Relaxed structures: Pm-3m PrHg(110) on Fm-3m Cu(111)

4 cells of PrHg(110) on 15 of Cu(111), with [1-11] along [2-31]; the film is strained by +1.0% and −1.0% in the plane and +0.1% along its normal. The learned potential PET-MAD placed the film on the substrate, for up to three pairs of terminations. DFT then relaxed up to 6 Å on each side of the interface, with the rest of the substrate held and the rest of the film rigid, and the same atoms of each slab alone.

The interface (90 Cu, 20 Hg and 20 Pr atoms), relaxed in r2SCAN+rVV10:
130
Lattice="-1.262 6.5574 0 -12.6197 0 0 0 0 38.4" pbc="T T F"
Cu -11.357 0.724 7.28
Cu -8.833 0.724 7.28
Cu -6.309 0.724 7.28
Cu -3.785 0.724 7.28
Cu -1.261 0.724 7.28
Cu -12.619 2.909 7.28
Cu -10.095 2.909 7.28
Cu -7.571 2.909 7.28
Cu -5.047 2.909 7.28
Cu -2.523 2.909 7.28
Cu -11.357 5.095 7.28
Cu -8.833 5.095 7.28
Cu -6.309 5.095 7.28
Cu -3.785 5.095 7.28
Cu -1.261 5.095 7.28
Cu -12.62 1.452 9.308
Cu -10.096 1.452 9.308
Cu -7.572 1.452 9.308
Cu -5.048 1.452 9.308
Cu -2.524 1.452 9.308
Cu -11.358 3.638 9.308
Cu -8.834 3.638 9.308
Cu -6.31 3.638 9.308
Cu -3.786 3.638 9.308
Cu -1.262 3.638 9.308
Cu -12.62 5.824 9.308
Cu -10.096 5.824 9.308
Cu -7.572 5.824 9.308
Cu -5.048 5.824 9.308
Cu -2.524 5.824 9.308
Cu -12.615 0.002 11.34
Cu -10.091 0.002 11.34
Cu -7.567 0.002 11.34
Cu -5.043 0.002 11.34
Cu -2.519 0.002 11.34
Cu -11.353 2.188 11.34
Cu -8.829 2.188 11.34
Cu -6.305 2.188 11.34
Cu -3.781 2.188 11.34
Cu -1.257 2.188 11.34
Cu -12.615 4.374 11.34
Cu -10.091 4.374 11.34
Cu -7.567 4.374 11.34
Cu -5.043 4.374 11.34
Cu -2.519 4.374 11.34
Cu -11.347 0.738 13.407
Cu -8.834 0.742 13.393
Cu -6.303 0.732 13.398
Cu -3.764 0.736 13.389
Cu -1.253 0.738 13.393
Cu -12.62 2.925 13.386
Cu -10.081 2.917 13.395
Cu -7.552 2.918 13.393
Cu -5.036 2.923 13.398
Cu -2.52 2.932 13.406
Cu -11.344 5.105 13.398
Cu -8.82 5.107 13.403
Cu -6.31 5.118 13.401
Cu -3.786 5.106 13.389
Cu -1.24 5.107 13.388
Cu -7.591 1.436 15.434
Cu -5.016 1.444 15.409
Cu -12.62 1.481 15.437
Cu -11.368 3.611 15.411
Cu -8.796 3.624 15.431
Cu -6.299 3.685 15.437
Cu -2.512 5.809 15.388
Cu -10.085 5.861 15.431
Cu -10.101 1.461 15.506
Cu -2.518 1.483 15.454
Cu -3.797 3.662 15.48
Cu -1.263 3.65 15.476
Cu -12.595 5.82 15.462
Cu -7.586 5.841 15.514
Cu -5.063 5.829 15.453
Cu -6.293 2.18 17.302
Cu -10.09 4.365 17.302
Cu -0.019 0.028 17.392
Cu -3.748 6.528 17.386
Cu -12.571 4.321 17.546
Cu -2.483 4.398 17.547
Cu -5.02 0.053 17.57
Cu -11.325 2.155 17.615
Cu -8.8 2.189 17.591
Cu -3.81 2.23 17.555
Cu -1.289 2.175 17.556
Cu -7.579 4.355 17.593
Cu -5.072 4.405 17.622
Cu -11.358 6.506 17.575
Cu -8.827 6.554 17.675
Pr -2.959 0.734 20.008
Hg -9.271 0.867 19.985
Pr -6.425 2.398 19.982
Hg -12.765 2.552 19.961
Hg -3.579 3.987 19.963
Pr -9.905 4.134 19.98
Hg -7.059 5.666 19.983
Pr -13.377 5.801 20.008
Pr -11.009 1.681 22.648
Pr -1.854 3.282 22.649
Pr -5.31 4.894 22.649
Hg -8.155 3.28 22.748
Pr -8.793 6.555 22.654
Hg -1.214 0.008 22.797
Hg -4.681 1.632 22.769
Hg -11.646 4.942 22.767
Hg -9.268 0.818 25.381
Pr -2.958 0.818 25.381
Hg -12.738 2.457 25.381
Pr -6.428 2.457 25.381
Pr -9.899 4.096 25.381
Hg -3.589 4.096 25.381
Pr -13.369 5.736 25.381
Hg -7.059 5.736 25.381
Pr -10.998 1.635 28.093
Pr -1.849 3.274 28.093
Pr -5.319 4.913 28.093
Pr -8.79 6.553 28.093
Hg -4.688 1.638 28.353
Hg -8.158 3.278 28.353
Hg -11.629 4.917 28.353
Hg -2.479 6.556 28.353
Hg -9.274 0.803 30.812
Hg -12.744 2.443 30.812
Hg -3.595 4.082 30.812
Hg -7.065 5.721 30.812
Pr -2.968 0.806 31.018
Pr -6.439 2.445 31.018
Pr -9.909 4.085 31.018
Pr -13.38 5.724 31.018

The strained slab of Pm-3m PrHg(110) alone (20 Hg and 20 Pr atoms), relaxed in r2SCAN+rVV10:
40
Lattice="-1.262 6.5574 0 -12.6197 0 0 0 0 25.6" pbc="T T F"
Pr -2.948 0.835 7.341
Pr -6.425 2.455 7.345
Pr -9.888 4.112 7.343
Pr -13.365 5.728 7.342
Hg -9.274 0.832 7.525
Hg -12.718 2.454 7.526
Hg -3.595 4.111 7.526
Hg -7.04 5.735 7.526
Hg -1.215 0.004 9.921
Hg -4.685 1.645 9.93
Hg -8.158 3.285 9.928
Hg -11.624 4.92 9.931
Pr -7.525 0.006 10.137
Pr -10.996 1.641 10.146
Pr -1.846 3.283 10.138
Pr -5.317 4.924 10.146
Hg -9.263 0.825 12.767
Pr -2.953 0.825 12.767
Hg -12.733 2.465 12.767
Pr -6.423 2.465 12.767
Pr -9.894 4.104 12.767
Hg -3.584 4.104 12.767
Pr -13.364 5.743 12.767
Hg -7.054 5.743 12.767
Pr -7.523 0.003 15.479
Pr -10.993 1.643 15.479
Pr -1.844 3.282 15.479
Pr -5.314 4.921 15.479
Hg -1.212 0.007 15.739
Hg -4.683 1.646 15.739
Hg -8.153 3.285 15.739
Hg -11.623 4.925 15.739
Hg -9.269 0.811 18.198
Hg -12.739 2.45 18.198
Hg -3.59 4.09 18.198
Hg -7.06 5.729 18.198
Pr -2.963 0.814 18.404
Pr -6.434 2.453 18.404
Pr -9.904 4.093 18.404
Pr -13.374 5.732 18.404
